Relaxed surfaces of GeTi12W2O32 (C2)

Miller indices refer to the conventional cell with roughly a = 5.3 Å, b = 5.3 Å, c = 37.7 Å, beta = 89.8°. A slab's termination, or an adsorbate's site, needn't be the most stable one. Unless it was free, the lattice is the bulk crystal's, which may come from another functional.

A (001) slab (1 Ge, 32 O, 12 Ti and 2 W atoms), relaxed in r2SCAN+rVV10:
47
Lattice="3.7662 0 0 -0.0004 3.7662 0 0 0 51.9775" pbc="T T F"
O 1.941 3.757 7.357
W 2.022 3.758 9.043
O 0.06 3.761 9.279
O 1.899 1.875 9.564
O 1.895 3.747 11.299
Ti 1.869 1.934 11.712
O 3.764 1.853 12.095
O 1.879 1.903 13.664
Ti 3.762 1.868 14.068
O 3.762 3.763 14.479
O 3.763 1.878 16.056
Ti 3.763 3.761 16.464
O 1.88 3.762 16.87
O 3.763 3.763 18.45
Ti 1.879 3.763 18.856
O 1.88 1.88 19.262
O 1.882 3.763 20.843
Ti 1.882 1.88 21.25
O 3.765 1.88 21.661
O 1.882 1.883 23.229
Ti 3.765 1.883 23.651
O 3.765 0 24.121
O 0 1.883 25.63
Ge 0.001 3.765 25.989
O 1.883 3.766 26.348
O 0 0.001 27.857
Ti 1.884 0.001 28.327
O 1.883 1.884 28.749
O 1.886 0.001 30.317
Ti 1.886 1.884 30.727
O 0.003 1.884 31.134
O 1.886 1.886 32.716
Ti 0.003 1.886 33.122
O 0.003 0.003 33.528
O 0.004 1.886 35.107
Ti 0.005 0.003 35.514
O 1.888 0.003 35.922
O 0.003 0.004 37.498
Ti 1.898 0.004 37.91
O 1.863 1.887 38.313
O 1.914 0.002 39.882
Ti 1.832 1.897 40.265
O 0.019 1.871 40.679
O 1.891 1.867 42.414
O 0.005 3.706 42.698
W 0.008 1.744 42.935
O 0.009 1.824 44.62

A (001) slab (2 Ge, 64 O, 24 Ti and 4 W atoms), relaxed in r2SCAN+rVV10 with the first 50 atoms held:
94
Lattice="3.7662 0 0 -0.0004 3.7662 0 0 0 89.8102" pbc="T T F"
O 0 1.883 25.63
Ge 0 0 25.989
O 1.883 0 26.347
O 0 0 27.857
Ti 1.883 0 28.327
O 1.883 1.883 28.748
O 1.884 0 30.317
Ti 1.884 1.883 30.726
O 0.001 1.883 31.133
O 1.884 1.883 32.715
Ti 0.001 1.883 33.12
O 0.001 0 33.525
O 0 1.883 35.105
Ti 0.001 0 35.511
O 1.884 0 35.918
O 3.765 0 37.496
Ti 1.891 0.001 37.906
O 1.864 1.884 38.309
O 1.902 3.765 39.879
Ti 1.837 1.894 40.262
O 0.01 1.866 40.675
O 1.885 1.861 42.401
O 0.001 3.698 42.683
W 0 1.727 42.919
O 3.763 1.817 44.608
O 1.879 3.699 45.203
W 1.969 3.696 46.891
O 3.765 3.695 47.127
O 1.835 1.812 47.41
O 1.831 3.686 49.135
Ti 1.802 1.859 49.548
O 3.698 1.794 49.931
O 1.813 1.832 51.501
Ti 3.696 1.805 51.905
O 3.696 3.698 52.315
O 3.696 1.813 53.892
Ti 3.696 3.696 54.299
O 1.813 3.696 54.705
O 3.696 3.696 56.285
Ti 1.813 3.696 56.69
O 1.813 1.813 57.095
O 1.813 3.696 58.678
Ti 1.813 1.813 59.084
O 3.697 1.812 59.493
O 1.813 1.814 61.062
Ti 3.697 1.814 61.484
O 3.696 3.697 61.953
O 3.697 1.814 63.463
Ge 3.696 3.697 63.821
O 1.813 3.697 64.18
O 1.941 3.757 7.357
W 2.022 3.758 9.043
O 0.06 3.761 9.279
O 1.899 1.875 9.564
O 1.895 3.747 11.299
Ti 1.869 1.934 11.712
O 3.764 1.853 12.095
O 1.879 1.903 13.664
Ti 3.762 1.868 14.068
O 3.762 3.763 14.479
O 3.763 1.878 16.056
Ti 3.763 3.761 16.464
O 1.88 3.762 16.87
O 3.763 3.763 18.45
Ti 1.879 3.763 18.856
O 1.88 1.88 19.262
O 1.882 3.763 20.843
Ti 1.882 1.88 21.25
O 3.765 1.88 21.661
O 1.882 1.883 23.229
Ti 3.765 1.883 23.651
O 3.765 0 24.121
O 3.697 3.698 65.69
Ti 1.814 3.698 66.16
O 1.814 1.815 66.582
O 1.817 3.698 68.15
Ti 1.817 1.814 68.56
O 3.7 1.815 68.967
O 1.817 1.817 70.548
Ti 3.699 1.817 70.955
O 3.7 3.7 71.361
O 3.701 1.817 72.94
Ti 3.701 3.699 73.347
O 1.818 3.7 73.754
O 3.699 3.701 75.331
Ti 1.828 3.701 75.742
O 1.794 1.818 76.146
O 1.844 3.699 77.715
Ti 1.763 1.827 78.098
O 3.715 1.801 78.511
O 1.822 1.798 80.246
O 3.702 3.636 80.531
W 3.705 1.674 80.768
O 3.706 1.755 82.453
